Relaxed surfaces of ErSe3Tl3 (R-3)

Miller indices refer to the conventional cell with roughly a = 7.2 Å, c = 28.9 Å. A slab's termination, or an adsorbate's site, needn't be the most stable one. Unless it was free, the lattice is the bulk crystal's, which may come from another functional.

A (0001) slab (4 Er, 12 Se and 12 Tl atoms), relaxed in r2SCAN:
28
Lattice="7.2948 0 0 -3.6474 6.3175 0 0 0 31.8306" pbc="T T F"
Tl 1.14 1.976 7.644
Tl -2.506 4.342 7.644
Tl 1.366 6.316 7.644
Se 2.622 0.003 9.416
Se 5.981 2.269 9.416
Se 2.339 4.045 9.416
Er 3.647 2.106 11.037
Er 0 4.212 11.024
Se 1.317 2.299 12.658
Se -2.315 4.027 12.658
Se 0.997 6.309 12.658
Tl 2.268 0.011 14.421
Tl 6.151 1.959 14.421
Tl 2.522 4.348 14.421
Tl 1.143 2.252 17.409
Tl -2.268 4.201 17.409
Tl 1.125 6.182 17.409
Se 2.315 0.185 19.173
Se 5.978 1.912 19.173
Se 2.65 4.221 19.173
Er 0 0 20.807
Er 3.647 2.106 20.793
Se 4.956 0.166 22.415
Se 1.314 1.943 22.415
Se 4.673 4.208 22.415
Tl -1.14 2.236 24.187
Tl 2.281 4.213 24.187
Tl -1.142 6.187 24.187
